Relaxed surfaces of InV2O5 (Cmcm)

Miller indices refer to the conventional cell with roughly a = 3.9 Å, b = 10.1 Å, c = 10.5 Å. A slab's termination, or an adsorbate's site, needn't be the most stable one. Unless it was free, the lattice is the bulk crystal's, which may come from another functional.

A (110) slab (6 In, 30 O and 12 V atoms, net moment 18 μB), relaxed in r2SCAN with the first 16 atoms held:
48
Lattice="5.315 0 0 0 10.5994 0 0 0 23.591" pbc="T T F"
O 5.152 5.916 10.709
O 5.152 9.983 10.709
O 0.814 2.65 11.067
In 1.043 7.95 11.151
V 1.569 0.614 11.343
V 1.569 4.686 11.343
O 2.382 6.434 11.64
O 2.382 9.465 11.64
O 3.231 1.134 11.951
O 3.231 4.166 11.951
V 4.043 5.913 12.248
V 4.043 9.986 12.248
In 4.569 2.65 12.44
O 4.798 7.95 12.524
O 0.46 0.617 12.882
O 0.46 4.683 12.882
O 1.383 5.947 7.402
O 1.383 9.952 7.402
O 2.279 2.65 7.737
In 2.407 7.95 7.806
V 2.796 0.7 7.964
V 2.796 4.599 7.964
O 3.776 6.399 8.076
O 3.776 9.5 8.076
O 4.6 1.107 8.387
O 4.6 4.192 8.387
V 0.107 5.893 8.738
V 0.107 10.006 8.738
In 0.556 2.65 8.976
O 0.777 7.95 9.101
O 1.729 0.655 9.516
O 1.729 4.644 9.516
O 3.884 5.955 14.075
O 3.884 9.944 14.075
O 4.836 2.65 14.49
In 5.056 7.95 14.615
V 0.19 0.593 14.853
V 0.19 4.707 14.853
O 1.013 6.407 15.204
O 1.013 9.492 15.204
O 1.837 1.099 15.514
O 1.837 4.201 15.514
V 2.816 6 15.627
V 2.816 9.899 15.627
In 3.205 2.65 15.785
O 3.334 7.95 15.854
O 4.229 0.647 16.189
O 4.229 4.652 16.189

A (100) slab (12 In, 60 O and 24 V atoms, net moment 36 μB), relaxed in r2SCAN with the first 32 atoms held:
96
Lattice="9.9832 0 0 0 10.5994 0 0 0 23.6891" pbc="T T F"
O 3.162 0.617 10.932
V 8.666 0.614 10.932
O 0.452 1.134 10.932
In 1.877 2.65 10.932
O 7.862 2.65 10.932
O 0.452 4.166 10.932
O 3.162 4.683 10.932
V 8.666 4.686 10.932
V 1.317 5.913 10.932
O 6.822 5.916 10.932
O 9.531 6.434 10.932
O 2.121 7.95 10.932
In 8.106 7.95 10.932
O 9.531 9.465 10.932
V 1.317 9.986 10.932
O 6.822 9.983 10.932
V 3.674 0.614 12.757
O 8.153 0.617 12.757
O 5.444 1.134 12.757
O 2.87 2.65 12.757
In 6.869 2.65 12.757
O 5.444 4.166 12.757
V 3.674 4.686 12.757
O 8.153 4.683 12.757
O 1.83 5.916 12.757
V 6.309 5.913 12.757
O 4.539 6.434 12.757
In 3.114 7.95 12.757
O 7.113 7.95 12.757
O 4.539 9.465 12.757
O 1.83 9.983 12.757
V 6.309 9.986 12.757
O 0.437 1.104 7.012
O 0.437 4.196 7.012
O 9.546 6.403 7.012
O 9.546 9.496 7.012
O 2.925 0.657 7.326
V 8.627 0.716 7.331
In 1.818 2.65 7.316
O 8.024 2.65 7.326
O 2.925 4.642 7.326
V 8.627 4.583 7.331
V 1.356 6.016 7.331
O 7.059 5.957 7.326
O 1.96 7.95 7.326
In 8.165 7.95 7.316
V 1.356 9.883 7.331
O 7.059 9.942 7.326
V 3.642 0.587 9.005
O 5.454 1.117 9.004
O 5.454 4.183 9.004
V 3.642 4.713 9.005
V 6.341 5.887 9.005
O 4.529 6.417 9.004
O 4.529 9.482 9.004
V 6.341 10.013 9.005
O 2.863 2.65 9.117
In 6.858 2.65 9.082
In 3.125 7.95 9.082
O 7.12 7.95 9.117
O 8.175 0.634 9.17
O 8.175 4.666 9.17
O 1.808 5.933 9.17
O 1.808 9.966 9.17
O 3.183 0.634 14.519
O 3.183 4.666 14.519
O 6.8 5.933 14.519
O 6.8 9.966 14.519
In 1.866 2.65 14.607
O 7.855 2.65 14.572
O 2.128 7.95 14.572
In 8.117 7.95 14.607
V 8.634 0.587 14.684
O 0.463 1.117 14.685
O 0.463 4.183 14.685
V 8.634 4.713 14.684
V 1.349 5.887 14.684
O 9.52 6.417 14.685
O 9.52 9.482 14.685
V 1.349 10.013 14.684
V 3.635 0.716 16.358
O 7.916 0.657 16.363
O 3.032 2.65 16.363
In 6.809 2.65 16.373
V 3.635 4.583 16.358
O 7.916 4.642 16.363
O 2.067 5.957 16.363
V 6.348 6.016 16.358
In 3.174 7.95 16.373
O 6.951 7.95 16.363
O 2.067 9.942 16.363
V 6.348 9.883 16.358
O 5.429 1.104 16.677
O 5.429 4.196 16.677
O 4.554 6.403 16.677
O 4.554 9.496 16.677
